Relaxed structures from a DFT study of interstitial F next to interstitial F in SiC (P63mc)

They can include metastable forms and reference structures, such as a clean host or a free molecule. Learned potentials proposed many of the starting structures, and made any amorphous part.

A periodic cell (C80F2Si80), relaxed in HSE06:
162
Lattice="-6.1457 10.6446 0 7.6821 -2.6612 -10.0564 -12.2914 -5.3223 0" pbc="T T T"
Si -6.144 -5.32 -10.052
Si -4.613 -2.658 -10.054
Si -6.144 0.013 -10.052
Si -3.069 0.001 -10.055
Si -0.005 5.314 -10.052
Si -7.679 -2.656 -10.05
Si 3.049 5.318 -10.032
C -7.174 2.893 -8.409
C -6.152 -5.321 -8.17
C -3.084 -5.25 -8.207
C -7.685 -2.654 -8.165
C -1.537 -2.657 -8.172
C 4.548 -2.653 -8.178
C -4.624 -2.645 -8.172
C 1.525 -2.648 -8.175
C -6.152 0.022 -8.166
C -3.07 -0.002 -8.169
C -0.007 -0.018 -8.172
C 3.07 0.001 -8.172
F -8.173 1.759 -8.189
C -10.934 2.608 -8.203
C -1.499 2.649 -8.173
C 1.517 2.601 -8.172
C -4.465 2.694 -8.19
C -3.067 5.335 -8.176
C -0.04 5.291 -8.163
C -6.113 5.351 -8.182
C -9.354 -0.12 -8.134
Si -3.085 -3.522 -7.555
Si -5.931 1.794 -7.562
Si -4.606 -6.229 -7.546
Si -6.15 -3.549 -7.544
Si 0.003 -3.535 -7.544
Si -7.723 -0.882 -7.527
Si -4.618 -0.884 -7.544
Si -1.538 -0.897 -7.541
Si 1.535 -0.885 -7.541
Si 4.602 -0.883 -7.543
Si 0.002 1.739 -7.538
Si -3.005 1.768 -7.542
Si 3.071 1.767 -7.541
Si 1.457 4.337 -7.523
Si -1.556 4.417 -7.539
Si -7.683 4.496 -7.532
Si -4.586 4.46 -7.542
Si -3.104 7.104 -7.543
Si -0.121 7.069 -7.548
Si -9.62 1.603 -7.364
F -9.053 3.35 -7.096
C -6.148 -3.548 -5.655
C -3.079 -3.544 -5.659
C -4.616 -0.884 -5.655
C -6.146 1.786 -5.684
C -3.073 1.771 -5.652
C -4.602 4.442 -5.65
C -6.144 7.106 -5.65
C -7.688 -6.211 -5.65
C -9.223 -3.55 -5.648
C -10.791 -0.927 -5.63
C -7.696 -0.885 -5.644
C -1.542 -0.892 -5.649
C 1.535 -0.885 -5.647
C -12.326 1.76 -5.648
C -0.01 1.756 -5.645
C -10.771 4.43 -5.642
C -1.55 4.425 -5.647
C -7.633 4.47 -5.622
C -3.085 7.097 -5.649
C -9.294 1.673 -5.541
Si -6.144 -5.324 -5.037
Si -7.681 -2.658 -5.043
Si -4.611 -2.66 -5.036
Si -1.541 -2.665 -5.032
Si -9.25 -0.069 -4.968
Si -6.153 0.006 -5.043
Si -3.076 -0.002 -5.031
Si -0.006 -0.011 -5.023
Si 3.072 -0.001 -5.027
Si 1.522 2.634 -5.014
Si -10.8 2.654 -4.984
Si -7.699 2.658 -5.042
Si -4.606 2.671 -5.031
Si -1.54 2.654 -5.024
Si -9.212 5.323 -5.035
Si -6.124 5.339 -5.007
Si -3.073 5.324 -5.024
Si -0.02 5.309 -5.018
Si -4.613 7.987 -5.026
Si -1.554 7.984 -5.024
C -4.605 -2.657 -3.151
C -7.675 -2.644 -3.169
C -6.145 0.01 -3.156
C -7.685 2.653 -3.154
C -12.272 5.32 -3.161
C -9.207 -5.317 -3.135
C -10.757 -2.672 -3.129
C -12.297 -0.002 -3.135
C -9.226 -0.027 -3.104
C -3.073 0 -3.146
C 0 -0.006 -3.135
C -13.83 2.664 -3.138
C -10.77 2.659 -3.115
C -4.608 2.664 -3.149
C -1.537 2.66 -3.142
C -9.209 5.32 -3.148
C -6.131 5.327 -3.127
C -3.07 5.325 -3.138
C -7.682 7.979 -3.145
C -4.608 7.984 -3.14
Si -7.639 -4.41 -2.57
Si -10.757 -4.44 -2.505
Si -12.295 -1.777 -2.509
Si -9.214 -1.791 -2.5
Si -6.137 -1.764 -2.528
Si -3.068 -1.773 -2.517
Si -13.828 0.89 -2.506
Si -10.76 0.878 -2.498
Si -7.684 0.881 -2.514
Si -4.608 0.891 -2.521
Si -1.538 0.887 -2.514
Si -15.364 3.545 -2.511
Si -9.218 3.546 -2.516
Si -6.146 3.546 -2.518
Si -12.297 3.556 -2.505
Si -3.071 3.551 -2.512
Si -10.738 6.213 -2.526
Si -7.674 6.207 -2.514
Si -4.601 6.212 -2.501
Si -6.147 8.862 -2.513
C -13.723 6.272 -0.717
C -10.737 -4.438 -0.598
C -12.294 -1.769 -0.627
C -9.204 -1.777 -0.621
C -6.123 -1.751 -0.637
C -13.827 0.898 -0.617
C -10.756 0.886 -0.613
C -7.68 0.887 -0.626
C -4.606 0.897 -0.631
C -1.534 0.891 -0.628
C -9.213 3.546 -0.624
C -6.144 3.543 -0.628
C -15.362 3.565 -0.615
C -12.287 3.561 -0.615
C -3.07 3.554 -0.621
C -10.714 6.221 -0.638
C -7.669 6.206 -0.624
C -4.603 6.212 -0.613
C -9.21 8.877 -0.626
C -6.152 8.859 -0.626
Si -15.238 5.396 -0.173
Si -10.751 -2.642 -0.002
Si -7.651 -2.631 -0.012
Si -9.215 -0.001 0.001
Si -6.139 0.013 -0.004
Si -3.077 0.006 -0.006
Si -7.68 2.656 -0.001
Si -4.606 2.665 -0.002
Si -12.236 5.343 -0.023
Si -9.197 5.319 -0.003
Si -6.142 5.312 0
Si -10.743 7.994 -0.007
Si -6.16 10.622 -0.005

A periodic cell (C80F2Si80, charge -2), relaxed in HSE06:
162
Lattice="-6.1457 10.6446 0 7.6821 -2.6612 -10.0564 -12.2914 -5.3223 0" pbc="T T T"
Si -7.679 -2.661 -10.051
Si -4.613 -2.665 -10.054
Si 4.607 -2.657 -10.055
Si -6.146 -0.002 -10.05
Si -3.078 -0.004 -10.052
Si 0.003 -0.002 -10.052
Si 3.073 0 -10.053
Si -4.613 2.663 -10.051
Si -1.537 2.659 -10.051
Si 1.542 2.663 -10.052
Si -3.073 5.328 -10.05
Si 0.004 5.319 -10.054
Si 1.534 -2.661 -10.043
Si -9.213 0.004 -10.047
C -3.145 -5.283 -8.292
C -6.163 -5.321 -8.177
C -7.682 -2.661 -8.168
C -4.618 -2.656 -8.174
C 1.534 -2.657 -8.166
C 4.591 -2.659 -8.171
C -1.531 -2.563 -8.233
C -9.217 0 -8.169
C -6.139 -0.013 -8.167
C -3.081 0.009 -8.168
C 0.01 0.019 -8.168
C 3.068 0.003 -8.169
C -10.837 2.605 -8.239
C -7.613 2.613 -8.23
C -4.588 2.652 -8.168
C -1.533 2.656 -8.167
C 1.54 2.666 -8.168
C -6.068 5.288 -8.226
C -3.054 5.325 -8.167
C -0.003 5.303 -8.17
Si -4.601 -6.234 -7.557
Si -3.049 -3.548 -7.555
Si -1.535 -0.863 -7.559
Si -6.133 1.765 -7.556
Si -4.594 4.43 -7.554
Si -0.021 7.083 -7.562
Si -6.142 -3.553 -7.542
Si -0.031 -3.564 -7.531
Si -7.687 -0.883 -7.542
Si -4.613 -0.9 -7.542
Si 1.534 -0.891 -7.541
Si 4.609 -0.882 -7.544
Si -9.217 1.808 -7.533
Si -3.072 1.771 -7.543
Si 0.008 1.78 -7.542
Si 3.074 1.776 -7.543
Si -7.692 4.44 -7.545
Si -1.533 4.43 -7.543
Si 1.547 4.441 -7.542
Si -3.085 7.102 -7.541
F -1.532 -4.411 -6.896
F -9.237 3.531 -6.898
C -9.224 -3.544 -5.652
C -1.54 -0.88 -5.657
C -12.294 1.77 -5.661
C -6.138 1.763 -5.653
C -3.074 1.772 -5.652
C -0.004 1.772 -5.652
C -4.589 4.436 -5.651
C -1.532 4.433 -5.653
C -7.696 -6.205 -5.649
C -6.166 -3.54 -5.644
C -3.138 -3.507 -5.607
C -10.76 -0.902 -5.649
C -7.683 -0.895 -5.647
C -4.618 -0.884 -5.647
C 1.54 -0.873 -5.648
C -9.223 1.691 -5.597
C -7.615 4.398 -5.559
C -10.825 4.468 -5.61
C -6.075 7.143 -5.596
C -3.06 7.101 -5.646
Si -6.172 -5.306 -5.006
Si -7.688 -2.659 -5.03
Si -1.539 -2.658 -5.024
Si -4.639 -2.649 -5.004
Si -9.222 -0.036 -5.001
Si -6.148 0.001 -5.034
Si -3.077 -0.004 -5.035
Si -0.005 -0.003 -5.034
Si 3.07 0.007 -5.032
Si -7.677 2.631 -4.996
Si -13.818 2.664 -5.035
Si -10.757 2.66 -5.025
Si -4.612 2.663 -5.035
Si -1.541 2.66 -5.037
Si 1.53 2.656 -5.03
Si -9.224 5.325 -5.011
Si -6.114 5.335 -4.995
Si -3.066 5.325 -5.032
Si 0.003 5.324 -5.039
Si -4.577 8.005 -5.003
C -12.293 0.002 -3.157
C -1.544 2.66 -3.157
C -9.218 -5.321 -3.149
C -10.76 -2.666 -3.147
C -7.685 -2.66 -3.145
C -4.623 -2.656 -3.121
C -9.221 -0.017 -3.122
C -6.148 -0.001 -3.146
C -3.079 -0.002 -3.147
C -0.006 -0.004 -3.15
C -7.679 2.645 -3.112
C -13.822 2.663 -3.146
C -10.758 2.659 -3.134
C -4.611 2.661 -3.144
C -12.302 5.329 -3.124
C -9.222 5.322 -3.119
C -6.127 5.33 -3.109
C -3.068 5.325 -3.143
C -7.684 7.985 -3.134
C -4.591 7.992 -3.125
Si -10.758 -4.443 -2.517
Si -7.685 -4.432 -2.511
Si -12.301 -1.771 -2.53
Si -9.219 -1.782 -2.503
Si -6.151 -1.769 -2.505
Si -3.076 -1.775 -2.509
Si -13.824 0.889 -2.515
Si -10.758 0.884 -2.515
Si -7.68 0.879 -2.502
Si -4.613 0.887 -2.515
Si -1.542 0.887 -2.523
Si -9.218 3.543 -2.506
Si -6.144 3.548 -2.504
Si -3.075 3.549 -2.516
Si -15.354 3.551 -2.507
Si -12.29 3.551 -2.508
Si -10.76 6.212 -2.502
Si -7.679 6.208 -2.507
Si -4.597 6.216 -2.497
Si -6.142 8.865 -2.515
C -12.312 -1.765 -0.66
C -10.758 -4.448 -0.64
C -9.213 -1.774 -0.629
C -6.14 -1.766 -0.628
C -13.828 0.888 -0.627
C -10.765 0.889 -0.633
C -7.673 0.889 -0.625
C -4.612 0.889 -0.624
C -1.546 0.892 -0.641
C -15.357 3.541 -0.631
C -12.292 3.549 -0.618
C -9.22 3.545 -0.613
C -6.143 3.55 -0.614
C -3.077 3.55 -0.627
C -13.823 6.209 -0.641
C -10.754 6.211 -0.612
C -7.681 6.206 -0.615
C -4.602 6.212 -0.612
C -9.215 8.872 -0.618
C -6.144 8.857 -0.635
Si -10.776 -2.654 -0.039
Si -7.67 -2.668 -0.005
Si -9.219 0.014 -0.014
Si -0.016 -0.012 -0.02
Si -1.538 2.663 -0.001
Si -15.351 5.316 -0.009

A periodic cell (C80F2Si80), relaxed in DD-r2SCAN (15.1% exact exchange):
162
Lattice="-6.1389 10.6329 0 7.6736 -2.6582 -10.0476 -12.2778 -5.3164 0" pbc="T T T"
Si -6.137 -5.312 -10.044
Si -7.671 -2.65 -10.041
Si -4.608 -2.652 -10.045
Si -6.137 0.016 -10.044
Si -3.065 0.003 -10.046
Si -0.005 5.31 -10.043
Si 3.044 5.314 -10.022
C -7.159 2.9 -8.403
C -6.145 -5.313 -8.163
C -3.081 -5.24 -8.201
C -1.535 -2.651 -8.165
C -7.677 -2.649 -8.159
C -4.619 -2.639 -8.166
C 1.524 -2.643 -8.168
C 4.544 -2.648 -8.171
C -6.145 0.025 -8.16
C -3.066 0 -8.163
C -0.007 -0.015 -8.165
C 3.067 0.003 -8.166
F -8.165 1.755 -8.18
C -10.919 2.607 -8.195
C -1.498 2.649 -8.166
C 1.514 2.601 -8.165
C -4.461 2.693 -8.183
C -6.106 5.348 -8.176
C -3.063 5.332 -8.17
C -0.04 5.288 -8.156
C -9.345 -0.119 -8.127
Si -5.926 1.795 -7.556
Si -4.602 -6.219 -7.54
Si -6.144 -3.542 -7.538
Si -3.082 -3.515 -7.548
Si 0.003 -3.528 -7.538
Si -7.716 -0.879 -7.521
Si -4.613 -0.881 -7.538
Si -1.536 -0.893 -7.535
Si 1.533 -0.882 -7.535
Si 4.597 -0.88 -7.537
Si 0.002 1.74 -7.531
Si -3.003 1.769 -7.536
Si 3.067 1.767 -7.534
Si 1.455 4.335 -7.517
Si -1.554 4.415 -7.533
Si -7.677 4.493 -7.525
Si -4.58 4.457 -7.535
Si -3.099 7.099 -7.536
Si -0.118 7.064 -7.542
Si -9.602 1.608 -7.361
F -9.037 3.35 -7.1
C -6.141 -3.542 -5.651
C -3.075 -3.537 -5.654
C -4.611 -0.88 -5.65
C -6.139 1.787 -5.68
C -7.679 -6.201 -5.645
C -9.213 -3.544 -5.644
C -10.78 -0.924 -5.625
C -7.688 -0.881 -5.639
C -1.54 -0.888 -5.645
C 1.533 -0.882 -5.643
C -12.313 1.76 -5.643
C -3.069 1.771 -5.647
C -0.01 1.756 -5.64
C -10.759 4.427 -5.638
C -4.597 4.44 -5.646
C -1.548 4.422 -5.643
C -7.625 4.468 -5.617
C -6.137 7.1 -5.645
C -3.082 7.092 -5.645
C -9.284 1.675 -5.54
Si -6.137 -5.316 -5.033
Si -7.673 -2.653 -5.038
Si -4.606 -2.654 -5.032
Si -1.539 -2.659 -5.027
Si -9.24 -0.065 -4.966
Si -6.147 0.008 -5.038
Si -3.073 0 -5.026
Si -0.006 -0.008 -5.018
Si 3.068 0.002 -5.023
Si 1.521 2.634 -5.009
Si -10.788 2.653 -4.981
Si -7.69 2.658 -5.038
Si -4.601 2.671 -5.027
Si -1.538 2.654 -5.019
Si -9.202 5.321 -5.03
Si -6.117 5.336 -5.003
Si -3.07 5.321 -5.02
Si -0.02 5.305 -5.013
Si -4.608 7.981 -5.021
Si -1.552 7.978 -5.02
C -7.666 -2.639 -3.166
C -6.139 0.013 -3.154
C -7.677 2.653 -3.151
C -12.259 5.317 -3.158
C -9.197 -5.308 -3.133
C -10.745 -2.667 -3.127
C -4.6 -2.652 -3.149
C -12.283 0 -3.133
C -9.216 -0.024 -3.103
C -3.07 0.003 -3.144
C 0 -0.004 -3.133
C -13.815 2.663 -3.135
C -10.757 2.658 -3.113
C -4.603 2.664 -3.147
C -1.536 2.659 -3.14
C -9.199 5.317 -3.145
C -6.124 5.324 -3.125
C -3.067 5.322 -3.136
C -7.673 7.973 -3.143
C -4.603 7.978 -3.137
Si -7.631 -4.403 -2.567
Si -10.744 -4.433 -2.503
Si -12.281 -1.772 -2.507
Si -9.204 -1.785 -2.499
Si -6.13 -1.759 -2.526
Si -3.065 -1.769 -2.515
Si -13.813 0.891 -2.504
Si -10.748 0.88 -2.497
Si -7.676 0.882 -2.512
Si -4.603 0.893 -2.519
Si -1.536 0.889 -2.512
Si -15.347 3.544 -2.509
Si -9.208 3.545 -2.514
Si -6.139 3.545 -2.516
Si -3.067 3.55 -2.51
Si -12.283 3.554 -2.504
Si -10.726 6.209 -2.524
Si -7.665 6.203 -2.512
Si -4.597 6.207 -2.499
Si -6.14 8.855 -2.511
C -13.709 6.267 -0.716
C -10.725 -4.43 -0.597
C -12.28 -1.765 -0.626
C -9.194 -1.772 -0.622
C -6.117 -1.746 -0.637
C -13.812 0.9 -0.617
C -10.744 0.888 -0.613
C -7.671 0.889 -0.626
C -4.601 0.899 -0.631
C -1.532 0.893 -0.627
C -9.203 3.545 -0.624
C -6.138 3.542 -0.628
C -15.345 3.565 -0.613
C -12.273 3.56 -0.616
C -3.067 3.553 -0.621
C -10.703 6.217 -0.637
C -7.661 6.202 -0.623
C -4.598 6.207 -0.612
C -9.2 8.869 -0.625
C -6.145 8.852 -0.626
Si -15.221 5.393 -0.17
Si -10.739 -2.636 -0.001
Si -7.642 -2.625 -0.013
Si -9.205 0.002 0
Si -6.132 0.016 -0.004
Si -3.074 0.009 -0.006
Si -7.672 2.656 -0.001
Si -4.601 2.665 -0.002
Si -12.222 5.339 -0.024
Si -9.187 5.316 -0.003
Si -6.135 5.309 0
Si -10.731 7.988 -0.007
Si -6.153 10.612 -0.003

A periodic cell (C80F2Si80, charge -2), relaxed in DD-r2SCAN (15.1% exact exchange):
162
Lattice="-6.1389 10.6329 0 7.6736 -2.6582 -10.0476 -12.2778 -5.3164 0" pbc="T T T"
Si -7.671 -2.658 -10.042
Si -4.608 -2.663 -10.045
Si 1.532 -2.659 -10.035
Si 4.602 -2.654 -10.047
Si -9.203 0.004 -10.038
Si -6.14 -0.002 -10.042
Si -3.075 -0.004 -10.043
Si 0.003 -0.002 -10.043
Si 3.069 0 -10.044
Si -4.608 2.66 -10.042
Si -1.535 2.656 -10.042
Si 1.54 2.66 -10.043
Si -3.07 5.322 -10.042
Si 0.003 5.313 -10.045
C -3.144 -5.276 -8.289
C -6.156 -5.315 -8.17
C -7.674 -2.658 -8.161
C -4.613 -2.653 -8.167
C 1.531 -2.654 -8.159
C 4.586 -2.657 -8.165
C -1.529 -2.559 -8.227
C -9.207 0 -8.162
C -6.133 -0.013 -8.161
C -3.078 0.009 -8.161
C 0.01 0.018 -8.161
C 3.064 0.003 -8.162
C -10.827 2.602 -8.233
C -7.603 2.61 -8.224
C -4.583 2.649 -8.161
C -1.531 2.653 -8.16
C 1.539 2.663 -8.161
C -6.06 5.28 -8.221
C -3.051 5.318 -8.16
C -0.004 5.298 -8.163
Si -4.594 -6.228 -7.551
Si -1.533 -0.863 -7.553
Si -0.021 7.075 -7.556
Si -0.033 -3.562 -7.525
Si -6.135 -3.549 -7.536
Si -3.044 -3.546 -7.55
Si -7.679 -0.882 -7.535
Si -4.608 -0.899 -7.536
Si 1.532 -0.89 -7.534
Si 4.604 -0.881 -7.538
Si -9.207 1.808 -7.527
Si -6.127 1.763 -7.55
Si -3.069 1.769 -7.536
Si 0.008 1.778 -7.536
Si 3.071 1.774 -7.537
Si -7.685 4.436 -7.539
Si -4.59 4.424 -7.548
Si -1.531 4.425 -7.537
Si 1.545 4.436 -7.535
Si -3.082 7.094 -7.534
F -1.531 -4.409 -6.9
F -9.226 3.529 -6.902
C -1.538 -0.879 -5.653
C -12.281 1.768 -5.656
C -7.687 -6.198 -5.644
C -9.214 -3.54 -5.647
C -6.159 -3.537 -5.64
C -3.133 -3.504 -5.602
C -10.748 -0.9 -5.644
C -7.675 -0.894 -5.643
C -4.613 -0.883 -5.643
C 1.538 -0.873 -5.643
C -9.212 1.692 -5.592
C -6.131 1.761 -5.648
C -3.071 1.77 -5.647
C -0.004 1.77 -5.647
C -7.608 4.393 -5.553
C -4.585 4.43 -5.646
C -1.531 4.428 -5.648
C -10.812 4.462 -5.605
C -6.071 7.133 -5.591
C -3.057 7.093 -5.642
Si -6.164 -5.301 -5.003
Si -7.679 -2.656 -5.026
Si -1.537 -2.655 -5.018
Si -4.633 -2.647 -5.001
Si -9.212 -0.034 -4.997
Si -6.141 0.001 -5.029
Si -3.074 -0.004 -5.031
Si -0.005 -0.003 -5.03
Si 3.066 0.006 -5.027
Si -7.668 2.629 -4.991
Si -13.804 2.661 -5.03
Si -10.746 2.656 -5.019
Si -4.607 2.66 -5.031
Si -1.539 2.657 -5.032
Si 1.528 2.653 -5.026
Si -9.214 5.319 -5.004
Si -6.108 5.327 -4.99
Si -3.063 5.319 -5.028
Si 0.002 5.318 -5.034
Si -4.574 7.995 -4.999
C -12.279 0.002 -3.154
C -1.542 2.657 -3.155
C -9.208 -5.315 -3.146
C -10.748 -2.662 -3.145
C -7.677 -2.657 -3.143
C -4.618 -2.653 -3.119
C -9.21 -0.017 -3.12
C -6.141 -0.001 -3.144
C -3.075 -0.002 -3.145
C -0.006 -0.004 -3.147
C -7.671 2.642 -3.109
C -13.807 2.66 -3.144
C -10.747 2.656 -3.131
C -4.606 2.658 -3.142
C -12.289 5.323 -3.122
C -9.212 5.316 -3.115
C -6.12 5.323 -3.106
C -3.065 5.319 -3.141
C -7.676 7.976 -3.131
C -4.586 7.983 -3.123
Si -10.746 -4.438 -2.515
Si -7.677 -4.427 -2.509
Si -12.288 -1.769 -2.528
Si -9.209 -1.779 -2.502
Si -6.144 -1.767 -2.504
Si -3.073 -1.773 -2.506
Si -13.809 0.888 -2.514
Si -10.746 0.883 -2.512
Si -7.672 0.878 -2.5
Si -4.608 0.886 -2.512
Si -1.541 0.886 -2.521
Si -15.338 3.546 -2.506
Si -12.277 3.547 -2.506
Si -9.208 3.539 -2.503
Si -6.138 3.544 -2.501
Si -3.072 3.545 -2.514
Si -10.748 6.205 -2.499
Si -7.67 6.201 -2.504
Si -4.593 6.209 -2.495
Si -6.135 8.855 -2.513
C -12.299 -1.763 -0.66
C -10.746 -4.443 -0.64
C -9.203 -1.772 -0.63
C -6.133 -1.764 -0.628
C -13.813 0.887 -0.626
C -10.753 0.888 -0.633
C -7.665 0.888 -0.625
C -4.607 0.888 -0.624
C -1.545 0.89 -0.641
C -15.341 3.537 -0.631
C -12.279 3.545 -0.618
C -9.21 3.54 -0.612
C -6.136 3.546 -0.614
C -3.074 3.546 -0.626
C -13.807 6.202 -0.641
C -10.742 6.204 -0.611
C -7.673 6.199 -0.615
C -4.597 6.205 -0.612
C -6.138 8.847 -0.635
C -9.205 8.862 -0.618
Si -10.764 -2.651 -0.04
Si -7.662 -2.666 -0.005
Si -9.209 0.014 -0.013
Si -0.016 -0.012 -0.02
Si -1.537 2.66 -0.001
Si -15.334 5.31 -0.009

A periodic cell (C80F2Si80), relaxed in r2SCAN:
162
Lattice="-6.1558 10.6621 0 7.6947 -2.6655 -10.0771 -12.3115 -5.3311 0" pbc="T T T"
Si -6.154 -5.326 -10.073
Si -7.692 -2.658 -10.071
Si -4.621 -2.659 -10.074
Si -6.154 0.016 -10.073
Si -3.074 0.004 -10.075
Si -0.005 5.325 -10.072
Si 3.053 5.327 -10.052
C -7.17 2.92 -8.428
C -6.163 -5.327 -8.188
C -3.089 -5.252 -8.225
C -7.698 -2.658 -8.183
C -1.539 -2.658 -8.189
C 4.556 -2.656 -8.195
C -4.632 -2.646 -8.19
C 1.529 -2.65 -8.192
C -9.372 -0.123 -8.152
C -6.162 0.025 -8.184
C -3.075 0 -8.187
C -0.007 -0.016 -8.189
C 3.075 0.003 -8.19
F -8.188 1.747 -8.204
C -10.95 2.613 -8.22
C 1.518 2.607 -8.189
C -4.473 2.701 -8.207
C -1.502 2.656 -8.19
C -3.071 5.347 -8.194
C -0.04 5.302 -8.181
C -6.121 5.365 -8.201
Si -4.615 -6.236 -7.562
Si -6.16 -3.552 -7.56
Si -3.091 -3.523 -7.571
Si 0.003 -3.536 -7.56
Si -4.625 -0.882 -7.56
Si -1.54 -0.895 -7.557
Si 1.537 -0.884 -7.557
Si 4.609 -0.883 -7.559
Si 0.001 1.744 -7.554
Si -5.944 1.802 -7.578
Si -3.011 1.774 -7.558
Si 3.075 1.772 -7.556
Si -1.558 4.427 -7.555
Si -4.592 4.47 -7.558
Si -3.108 7.119 -7.559
Si -0.119 7.083 -7.564
Si -7.737 -0.883 -7.543
Si 1.458 4.346 -7.538
Si -7.696 4.509 -7.547
Si -9.631 1.608 -7.383
F -9.061 3.359 -7.121
C -7.7 -6.218 -5.662
C -9.238 -3.554 -5.661
C -6.158 -3.551 -5.667
C -3.084 -3.546 -5.671
C -7.709 -0.884 -5.656
C -4.624 -0.882 -5.667
C -1.544 -0.89 -5.661
C 1.537 -0.884 -5.659
C -12.347 1.765 -5.659
C -6.157 1.792 -5.697
C -3.078 1.776 -5.664
C -0.01 1.761 -5.657
C -10.788 4.44 -5.654
C -1.553 4.435 -5.659
C -4.61 4.453 -5.662
C -6.154 7.12 -5.662
C -3.091 7.111 -5.662
C -10.81 -0.927 -5.641
C -9.31 1.678 -5.556
C -7.646 4.481 -5.633
Si -7.694 -2.66 -5.052
Si -6.164 0.008 -5.053
Si -7.711 2.666 -5.053
Si -6.153 -5.33 -5.047
Si -4.619 -2.661 -5.046
Si -1.544 -2.666 -5.042
Si -9.266 -0.065 -4.98
Si -3.081 0 -5.041
Si -0.006 -0.008 -5.033
Si 3.077 0.002 -5.038
Si 1.525 2.641 -5.024
Si -10.818 2.66 -4.995
Si -4.614 2.679 -5.042
Si -1.543 2.661 -5.034
Si -9.228 5.336 -5.044
Si -3.078 5.335 -5.034
Si -0.021 5.32 -5.028
Si -6.134 5.351 -5.017
Si -4.621 8.003 -5.036
Si -1.556 8 -5.034
C -4.612 -2.659 -3.158
C -7.687 -2.646 -3.175
C -6.156 0.013 -3.164
C -3.078 0.003 -3.153
C -7.698 2.66 -3.161
C -4.615 2.671 -3.156
C -12.293 5.332 -3.168
C -9.225 5.332 -3.154
C -7.694 7.995 -3.152
C -9.222 -5.323 -3.143
C -10.775 -2.674 -3.136
C -12.317 0 -3.142
C -9.242 -0.024 -3.112
C 0 -0.004 -3.142
C -13.853 2.671 -3.145
C -10.787 2.666 -3.123
C -1.54 2.666 -3.149
C -6.141 5.338 -3.135
C -3.075 5.337 -3.146
C -4.615 8 -3.146
Si -7.653 -4.415 -2.574
Si -10.774 -4.445 -2.51
Si -12.315 -1.777 -2.514
Si -9.229 -1.79 -2.506
Si -6.147 -1.764 -2.534
Si -3.073 -1.774 -2.523
Si -13.851 0.894 -2.512
Si -10.778 0.883 -2.504
Si -7.697 0.885 -2.52
Si -4.616 0.896 -2.526
Si -1.54 0.891 -2.519
Si -15.389 3.554 -2.516
Si -12.317 3.564 -2.511
Si -9.234 3.555 -2.522
Si -6.156 3.555 -2.524
Si -3.076 3.559 -2.517
Si -10.756 6.226 -2.532
Si -7.687 6.22 -2.519
Si -4.609 6.224 -2.506
Si -6.157 8.88 -2.518
C -13.747 6.284 -0.718
C -10.754 -4.442 -0.598
C -12.314 -1.769 -0.628
C -9.219 -1.777 -0.624
C -6.133 -1.751 -0.639
C -13.85 0.903 -0.619
C -10.773 0.891 -0.615
C -7.692 0.892 -0.628
C -4.613 0.901 -0.633
C -1.536 0.895 -0.629
C -15.387 3.575 -0.615
C -12.306 3.57 -0.617
C -9.228 3.555 -0.626
C -6.155 3.551 -0.63
C -3.075 3.563 -0.624
C -10.732 6.234 -0.639
C -7.682 6.219 -0.625
C -4.611 6.224 -0.615
C -9.225 8.894 -0.627
C -6.162 8.876 -0.628
Si -15.264 5.408 -0.167
Si -10.768 -2.642 -0.001
Si -7.663 -2.632 -0.013
Si -9.23 0.002 0.001
Si -6.149 0.016 -0.004
Si -3.082 0.009 -0.006
Si -7.693 2.663 -0.001
Si -4.613 2.672 -0.002
Si -9.212 5.331 -0.002
Si -6.152 5.323 0
Si -12.256 5.354 -0.024
Si -10.76 8.01 -0.007
Si -6.17 10.641 -0.002
